Relaxed point defects in PtTe2Rb2 (Immm)

Each is one defect in a periodic cell, named by the atoms that it adds and removes. Nearby atoms may have rearranged, and its site needn't be the most stable one. Unless it was free, the lattice is the bulk crystal's, which may come from another functional.

Rb in place of one Te atom (Pt10Rb21Te19, charge +3), relaxed in r2SCAN+rVV10:
50
Lattice="5.3128 4.0399 9.9956 -10.6257 0 7.9965 -5.3128 -12.1196 1.9991" pbc="T T T"
Te -0.332 -1.86 2.008
Rb -5.353 -9.77 3.955
Te -5.302 -5.973 3.968
Te -5.329 -2.482 4
Pt 0.088 -0.361 4.008
Rb -2.168 -4.139 4.076
Te -0.024 1.645 5.72
Rb -7.309 0.01 5.939
Pt -5.308 -4.226 6.003
Rb -3.21 -0.064 6.027
Te 0.07 -1.77 6.148
Rb -3.043 -7.821 6.216
Rb -7.586 -7.748 6.231
Te -5.293 -2.404 7.919
Pt -0.012 0.094 7.947
Pt -10.622 -7.988 8.019
Rb -8.474 -4.029 7.951
Pt -10.527 -0.414 7.973
Te -5.299 -5.842 8.118
Rb -2.145 -4.157 8.053
Rb -13.64 -7.71 9.734
Te -0.031 -1.719 9.844
Rb -7.471 -0.215 9.903
Rb 3.14 0.007 9.89
Te -10.448 -6.266 10.011
Pt -5.324 -4.025 10.015
Rb -3.258 0.036 9.96
Te -10.707 -9.722 10.05
Rb -7.399 -8.184 10.053
Rb -3.175 -8.227 10.061
Te -0.053 1.705 10.053
Te 0.039 -6.473 10.268
Rb -2.283 -3.762 11.733
Pt -10.635 -7.962 12.024
Te -5.237 -5.748 12.029
Rb -8.455 -4.043 12.019
Te -5.398 -2.256 11.986
Pt -0.013 -0.143 11.962
Rb -3.136 -0.123 13.893
Rb -7.437 -0.001 13.937
Te -10.64 -9.7 14.013
Rb -7.432 -8.031 14.025
Te -10.569 -6.22 14.03
Pt -5.283 -3.986 14.003
Rb -3.395 -8.147 14.071
Te -5.167 2.26 15.794
Pt -10.564 -7.979 16.016
Te -5.2 -5.7 16.029
Rb -8.429 -4.188 16.044
Te -5.425 -2.239 15.986

Rb in place of one Te atom (Pt10Rb21Te19, charge -1), loosely relaxed in r2SCAN+rVV10:
50
Lattice="5.3128 4.0399 9.9956 -10.6257 0 7.9965 -5.3128 -12.1196 1.9991" pbc="T T T"
Rb -5.282 -9.887 3.993
Te -5.243 -5.957 4.031
Rb -2.067 -3.928 3.962
Te -5.324 -2.394 4.09
Pt -0.034 -0.125 4.132
Rb -7.538 -0.052 6.017
Rb -3.114 -0.04 5.978
Pt -5.312 -4.181 6.057
Rb -7.569 -7.866 6.245
Rb -3.046 -7.88 6.284
Te -0.048 -1.89 6.313
Te -5.36 -10.309 7.935
Rb -8.565 -3.858 7.94
Pt -10.615 -8.088 7.967
Rb -2.161 -4.2 8.002
Te -5.293 -2.358 7.967
Pt -0.025 0.125 8.018
Te -5.367 -5.824 8.136
Rb -13.66 -7.831 9.759
Te -10.538 -6.269 9.895
Te 0.037 -1.684 9.927
Rb -3.176 0.036 9.939
Rb 3.225 0.192 9.938
Te -10.66 -9.83 9.966
Pt -5.33 -4.012 10.033
Te -10.601 -1.61 9.993
Rb -7.454 -0.039 9.967
Rb -3.099 -8.22 10.116
Rb -7.439 -8.139 10.127
Te -0.012 -6.32 10.053
Te -0.033 1.757 10.125
Rb -2.217 -3.83 11.756
Pt -10.633 -8.035 11.915
Te -5.267 -5.757 12.034
Rb -8.526 -3.908 11.966
Te -5.352 -2.237 11.998
Pt 0.025 -0.097 12.049
Te -10.65 -9.742 13.938
Te -10.562 -6.249 13.88
Rb -7.617 -0.095 13.901
Rb -3.109 -0.13 13.907
Pt -5.289 -3.994 14.001
Rb -3.136 -8.154 14.069
Rb -7.459 -8.075 14.086
Te -5.311 2.101 15.598
Pt -10.607 -7.97 15.933
Te -5.251 -5.789 15.967
Rb -8.459 -4.187 15.989
Te -5.401 -2.265 16.009
Pt -5.31 3.866 17.812

Rb in place of one Te atom (Pt10Rb21Te19, charge +2, atomic moments summing to 0.6 μB), relaxed in r2SCAN+rVV10:
50
Lattice="5.3128 4.0399 9.9956 -10.6257 0 7.9965 -5.3128 -12.1196 1.9991" pbc="T T T"
Rb -5.548 -9.696 3.962
Te -5.307 -5.96 3.963
Rb -2.154 -4.143 4.043
Te -5.334 -2.469 3.994
Pt 0.048 -0.238 3.951
Pt -5.309 -4.211 5.999
Rb -7.376 0.01 5.954
Rb -3.204 -0.029 6.01
Te 0.012 -1.768 6.054
Rb -3.03 -7.845 6.203
Rb -7.601 -7.747 6.268
Te -5.333 -10.39 7.737
Te -5.291 -2.393 7.92
Pt -0.014 0.073 7.894
Pt -10.614 -8.053 8.015
Rb -2.122 -4.147 8.009
Rb -8.471 -4.04 7.973
Pt -10.585 -0.317 8.031
Te -5.283 -5.825 8.112
Rb -13.657 -7.789 9.735
Te 0 -1.712 9.826
Rb -7.475 -0.15 9.93
Rb 3.162 0.016 9.946
Te -10.672 -9.778 10.046
Te -10.521 -6.31 10.002
Pt -5.308 -4.019 10.019
Te -10.701 -1.935 10.02
Rb -3.241 0.025 9.967
Te -0.046 1.691 10.009
Rb -7.408 -8.158 10.072
Rb -3.182 -8.195 10.051
Te 0.016 -6.403 10.261
Rb -2.281 -3.712 11.697
Pt -0.012 -0.132 11.947
Pt -10.611 -8.021 12.03
Te -5.19 -5.75 12.041
Rb -8.431 -4.09 12.01
Te -5.404 -2.248 11.995
Rb 2.049 3.87 12.054
Rb -3.17 -0.095 13.946
Te -10.633 -9.736 14.048
Rb -7.396 -8.067 14.024
Te -10.53 -6.269 14.029
Pt -5.282 -3.987 14.009
Rb -7.483 -0.01 13.952
Te -5.255 2.268 15.885
Te -5.208 -5.747 15.994
Rb -8.439 -4.17 16.011
Te -5.427 -2.257 16.008
Pt -10.577 -8.001 16.056

Rb in place of one Pt atom (Pt9Rb21Te20, charge -1), loosely relaxed in r2SCAN+rVV10:
50
Lattice="5.3128 4.0399 9.9956 -10.6257 0 7.9965 -5.3128 -12.1196 1.9991" pbc="T T T"
Rb -3.148 -0.033 2.429
Te -5.276 -5.746 4.009
Rb -2.136 -4.115 4.056
Te -5.337 -2.262 4.086
Pt -0.028 -0.001 4.127
Te -5.19 -10.084 4.386
Rb -7.626 0.012 5.933
Rb -3.057 -7.888 6.023
Pt -5.36 -4.034 6.035
Rb -7.495 -8.007 6.08
Te -0.103 -1.725 6.101
Rb -3.248 -0.009 6.121
Pt -10.657 -8.105 7.948
Rb -8.574 -3.985 7.938
Te -5.379 -5.795 8.002
Rb -2.243 -3.902 7.981
Te -5.44 -2.298 8.047
Te -5.426 -10.374 8.069
Pt 0.001 0.037 8.079
Rb -3.197 -8.115 9.62
Te 0.015 -6.044 9.595
Te -10.663 -9.855 9.948
Te -10.643 -6.329 9.901
Rb -13.822 -8.15 9.969
Pt -5.256 -4.091 10.004
Rb -3.091 0.038 9.972
Rb 3.26 0.024 9.968
Te 0.162 1.839 10.045
Rb -7.48 -8.076 10.061
Te 0.087 -1.692 10.092
Rb -7.519 0.021 10.051
Te -10.436 -2.05 10.414
Pt -10.598 -8.066 11.909
Rb -0.902 -8.108 12.017
Te -5.046 -5.867 11.991
Rb -8.264 -4.275 12.016
Rb -1.975 -4.053 12.023
Te -5.202 -2.344 11.965
Pt 0.072 0.085 12.049
Rb -7.541 -0.121 13.825
Te -10.59 -9.818 13.883
Te -10.522 -6.32 13.899
Rb -3.109 -0.115 13.857
Rb -7.409 -8.109 13.985
Pt -5.207 -4.086 13.966
Te -5.307 1.986 15.567
Pt -10.594 -8.078 15.842
Rb -8.448 -3.901 15.884
Te -5.312 -2.319 15.942
Te -5.351 -5.811 15.974

Pt in place of one Rb atom (Pt11Rb19Te20, charge +1), loosely relaxed in r2SCAN+rVV10:
50
Lattice="5.3128 4.0399 9.9956 -10.6257 0 7.9965 -5.3128 -12.1196 1.9991" pbc="T T T"
Pt -3.333 -8.079 2.952
Te -5.05 -10.144 3.73
Te -5.048 -6.022 3.771
Pt 0.208 0.249 3.886
Te -5.202 -2.482 3.98
Rb -2.012 -3.87 4.121
Rb -7.351 -8.033 5.849
Rb -7.41 -0.177 5.838
Pt -5.111 -4.297 5.942
Te 0.106 -1.526 5.861
Rb -3.124 -0.042 5.978
Rb -2.989 -8.055 6.228
Te -5.321 -10.213 7.943
Rb -2.026 -4.123 7.892
Te -5.223 -2.468 7.883
Pt -0.01 0.121 7.915
Rb -8.476 -3.988 8.001
Pt -11.151 -8.077 8.107
Te -5.318 -5.879 8.088
Te 0.093 -6.388 9.823
Te 0.099 -1.708 9.825
Rb 3.14 0.218 9.902
Rb -8.004 -8.138 9.983
Pt -5.251 -4.061 10.025
Te -10.53 -1.605 9.959
Rb -3.144 -0.206 9.96
Te -0.128 1.762 9.99
Te -11.999 -9.636 10.053
Rb -3.167 -8.089 10.094
Te -11.974 -6.522 10.059
Rb -7.314 -0.224 10.117
Rb -1.979 -4.061 11.76
Te -5.091 2.239 11.84
Pt -10.971 -8.099 11.943
Pt 0.095 -0.087 11.901
Te -5.264 -5.768 12.064
Rb -8.399 -3.945 12.067
Te -5.188 -2.358 12.085
Te -10.421 -6.364 13.867
Rb -3.039 -7.92 14.032
Rb -3.045 -0.127 13.996
Rb -7.343 0.091 13.973
Rb -7.283 -8.08 14.077
Pt -5.209 -4.069 14.116
Pt -10.484 -8.136 15.854
Te -5.287 2.31 15.912
Rb -8.476 -4.034 16.063
Te -5.256 -2.309 16.133
Te -5.216 -5.772 16.171
Pt -10.474 -8.019 19.874

One Rb vacancy (Pt19Rb37Te38, charge -1), relaxed in r2SCAN+rVV10:
94
Lattice="5.3128 -4.0399 -13.9938 -10.6257 0 -11.9947 5.3128 12.1196 -9.9956" pbc="T T T"
Pt -0.023 8.04 -31.979
Rb 3.162 8.087 -30.007
Te 0.003 6.316 -29.949
Rb 2.118 4.01 -27.969
Pt 0.007 8.099 -27.987
Rb -2.172 3.963 -27.941
Te -0.011 1.704 -25.99
Te 0 6.345 -25.992
Rb 7.435 8.049 -25.975
Rb -3.17 8.083 -25.995
Rb 3.165 8.092 -25.985
Te -0.002 9.845 -25.985
Te -5.363 -2.349 -23.989
Pt 0.055 -0.006 -23.98
Te -5.354 2.335 -24.011
Rb -2.166 3.97 -24.016
Rb 2.121 4.004 -23.989
Te 5.283 5.764 -23.976
Pt -0.002 8.087 -23.993
Rb -3.13 -0.002 -22.363
Te 0.027 -1.755 -21.975
Te 0.028 1.739 -21.968
Pt 5.299 4.017 -21.978
Pt -5.333 4.062 -22.002
Te -0.003 6.332 -22
Rb -3.175 8.079 -21.984
Rb 3.161 8.093 -21.987
Rb 7.439 8.056 -21.983
Te -0.01 9.832 -21.993
Te -5.307 -2.297 -20.02
Pt 0.009 -0.012 -19.978
Te -5.297 2.289 -20.031
Te 5.322 2.283 -19.958
Rb -2.139 4.021 -20.001
Rb 2.139 4.026 -19.977
Te -5.3 5.79 -19.983
Te 5.305 5.785 -20.002
Pt -0.007 8.08 -20
Te -5.334 10.329 -19.97
Rb 8.48 4.024 -19.949
Rb -3.161 -0.006 -18.086
Te 0.001 -1.756 -17.975
Rb -7.447 0.015 -17.991
Rb 3.172 -0.008 -17.966
Te 0.004 1.733 -17.978
Pt -5.291 4.02 -18.006
Pt 5.284 4.057 -17.985
Te -0.006 6.34 -17.999
Rb -3.172 8.087 -17.985
Rb 3.165 8.086 -17.997
Rb 7.464 8.074 -18
Te -0.007 9.826 -18.001
Te 5.263 -2.345 -15.964
Pt 0.007 -0.008 -15.978
Te -5.279 2.274 -16.012
Te 5.263 2.333 -15.976
Rb -2.136 4.02 -15.984
Rb 2.132 4.054 -15.985
Te -5.29 5.767 -16.01
Te 5.293 5.815 -16.007
Pt -0.013 8.082 -15.997
Te 5.328 10.366 -16.001
Rb -8.449 4.032 -15.614
Te 0.019 -1.746 -13.976
Rb -3.16 0.019 -14.006
Rb 3.26 -0.008 -13.987
Rb -7.485 0.071 -13.964
Te 0.033 1.739 -13.984
Pt -5.262 4.025 -14.002
Pt 5.265 4.089 -13.995
Te -0.005 6.337 -13.996
Rb 3.167 8.079 -13.999
Te -0.018 9.819 -13.991
Pt 0.016 0.004 -11.981
Te -5.322 2.315 -11.991
Rb -2.144 4.025 -11.993
Rb 2.134 4.058 -11.971
Te 5.298 5.82 -11.988
Pt -0.014 8.071 -11.988
Te 5.294 10.336 -11.994
Te 0.005 -1.729 -9.976
Rb -3.172 0.031 -10.003
Rb 3.18 0.002 -10.009
Rb -7.491 0.074 -10.032
Te 0.018 1.755 -9.98
Te 0 6.318 -9.988
Rb 3.167 8.071 -9.973
Pt 5.26 12.062 -9.982
Pt 0.012 0.017 -7.977
Rb -2.129 4.029 -7.983
Rb 2.156 4.033 -7.898
Rb -3.158 -0.005 -5.983
Te 0.018 1.746 -5.951
Pt -0.016 -0.03 -3.981
